Relaxed structures: WSe2 on BiTeBr

In the stack, the two sheets are strained by up to about 3% to share a cell.

The stack (Bi4Br4Se14Te4W7), relaxed in r2SCAN+rVV10:
33
Lattice="8.6521 0 0 -4.3261 7.4929 0 0 0 24.3969" pbc="T T F"
Te 2.163 1.248 7.021
Te 6.489 1.248 7.021
Te -0.001 4.995 7.02
Te 4.327 4.997 7.021
Bi -2.162 3.748 8.749
Bi 4.325 0 8.75
Bi 2.162 3.746 8.752
Bi -4.325 7.491 8.752
Br 4.32 2.494 10.547
Br 0.005 2.503 10.565
Br -2.165 6.245 10.569
Br 2.166 6.241 10.567
Se 2.164 0.53 14.045
Se 1.549 3.738 14.043
Se -1.543 4.803 14.048
Se 4.021 5.878 14.045
Se 0.924 6.952 14.049
Se 7.721 1.594 14.052
Se 4.64 2.669 14.065
W 0.311 0.17 15.728
W 5.871 1.238 15.735
W 2.781 2.311 15.731
W -0.306 3.38 15.727
W 5.255 4.454 15.732
W 2.164 5.523 15.725
W -0.929 6.593 15.727
Se 2.163 0.526 17.409
Se 7.728 1.597 17.409
Se 4.636 2.669 17.413
Se 1.546 3.74 17.407
Se -1.542 4.807 17.408
Se 4.017 5.881 17.408
Se 0.926 6.946 17.409
